Relaxed structures from a DFT study of a free-standing (110) film of 5 cation layers cut from tetragonal (P42/nmc) HfO2; indexed on a 3.6 × 3.6 × 5.2 Å cell, bare

They can include metastable forms, forms that only their symmetry keeps from distorting, and reference structures, such as a clean host or a free molecule. Many lattices were held, and may come from another functional. Learned potentials proposed many of the starting structures, and made any amorphous part.

A film (10 Hf and 20 O atoms), relaxed in r2SCAN+rVV10:
30
Lattice="5.0421 0 0 0 5.1571 0 0 0 26.6" pbc="T T F"
O 3.122 0.997 6.998
O 0.79 3.528 7.233
Hf 4.349 2.264 7.903
Hf 1.973 4.879 8.103
O 0.557 1.001 8.71
O 3.512 3.776 9.017
O 3.214 1.252 9.597
O 1.161 4.021 9.948
Hf 4.666 0.108 10.491
Hf 2.393 2.703 10.824
O 0.872 1.422 11.363
O 3.914 3.792 11.753
O 3.539 1.179 12.216
O 1.53 3.549 12.591
Hf 0.025 2.259 13.146
Hf 2.779 4.856 13.478
O 1.283 0.99 14.07
O 4.229 3.7 14.393
O 3.94 1.157 14.902
O 1.781 3.921 15.168
Hf 0.431 0.038 15.887
Hf 3.065 2.644 16.006
O 1.549 1.493 16.744
O 4.029 4.169 16.94
O 3.887 1.787 17.787
O 1.31 4.346 17.817
Hf 2.434 0.638 18.619
Hf 4.932 3.271 18.708
O 1.222 1.914 19.5
O 3.701 4.528 19.602

A film (10 Hf and 20 O atoms), relaxed in r2SCAN+rVV10:
30
Lattice="5.0421 0 0 0 5.1571 0 0 0 26.6" pbc="T T F"
O 4.614 1.571 6.98
O 1.865 4.208 7.288
Hf 3.396 0.297 7.892
Hf 0.698 2.822 8.128
O 2.17 1.586 8.673
O 4.18 3.926 9.042
O 4.544 1.288 9.563
O 1.46 3.612 10.029
Hf 3.084 2.44 10.47
Hf 0.275 5.01 10.845
O 1.874 1.049 11.275
O 3.759 3.929 11.786
O 4.213 1.404 12.16
O 1.053 4.273 12.696
Hf 2.683 0.298 13.101
Hf 4.889 2.876 13.499
O 1.477 1.695 13.904
O 3.36 3.983 14.44
O 3.812 1.351 14.814
O 0.655 3.627 15.326
Hf 2.255 2.433 15.755
Hf 4.488 5.019 16.129
O 1.071 1.034 16.57
O 3.027 3.869 17.037
O 3.391 1.35 17.557
O 0.358 4.168 17.928
Hf 1.832 0.246 18.472
Hf 4.174 2.878 18.708
O 0.665 1.633 19.309
O 2.957 4.153 19.62

A film (10 Hf and 20 O atoms), relaxed in r2SCAN+rVV10 with its symmetry held:
30
Lattice="5.0421 0 0 0 5.1571 0 0 0 26.2" pbc="T T F"
O 3.79 1.261 7.021
O 1.252 3.896 7.021
Hf 0 2.579 7.885
Hf 2.521 0 8.045
O 1.263 1.429 8.941
O 3.779 3.728 8.941
O 3.687 1.101 9.551
O 1.355 4.057 9.551
Hf 2.521 2.579 10.542
Hf 0 0 10.554
O 1.309 1.066 11.693
O 3.733 4.091 11.693
O 3.779 1.599 11.932
O 1.263 3.558 11.932
Hf 2.521 0 12.997
Hf 0 2.579 13.203
O 3.784 0.979 14.268
O 1.258 4.178 14.268
O 1.212 1.513 14.507
O 3.831 3.644 14.507
Hf 2.521 2.579 15.646
Hf 0 0 15.658
O 3.876 1.478 16.649
O 1.166 3.679 16.649
O 1.258 1.15 17.259
O 3.784 4.007 17.259
Hf 0 2.579 18.155
Hf 2.521 0 18.315
O 3.773 1.318 19.179
O 1.269 3.839 19.179

A film (10 Hf and 20 O atoms), relaxed in r2SCAN+rVV10:
30
Lattice="5.0421 0 0 0 5.1571 0 0 0 26.4" pbc="T T F"
O 1.258 3.934 6.983
O 3.737 1.525 7.243
Hf 2.437 0.066 7.925
Hf 0.018 2.737 8.112
O 3.986 4.327 8.778
O 1.351 1.395 9.022
O 1.39 4.017 9.507
O 4.066 1.887 9.961
Hf 0.05 0.094 10.465
Hf 2.427 2.76 10.777
O 3.364 4.622 11.337
O 1.146 1.329 11.782
O 0.897 3.916 11.995
O 3.305 2.289 12.575
Hf 2.484 0.176 13.037
Hf 0.122 2.539 13.363
O 4.324 0.496 13.846
O 1.706 3.974 14.414
O 1.477 1.377 14.62
O 4.234 3.345 14.995
Hf 0.229 5.078 15.626
Hf 2.573 2.595 15.904
O 3.884 1.11 16.497
O 1.098 3.639 16.878
O 1.291 1.005 17.382
O 3.517 3.475 17.634
Hf 4.879 2.154 18.307
Hf 2.218 4.696 18.491
O 3.659 0.836 19.192
O 1.008 3.409 19.417
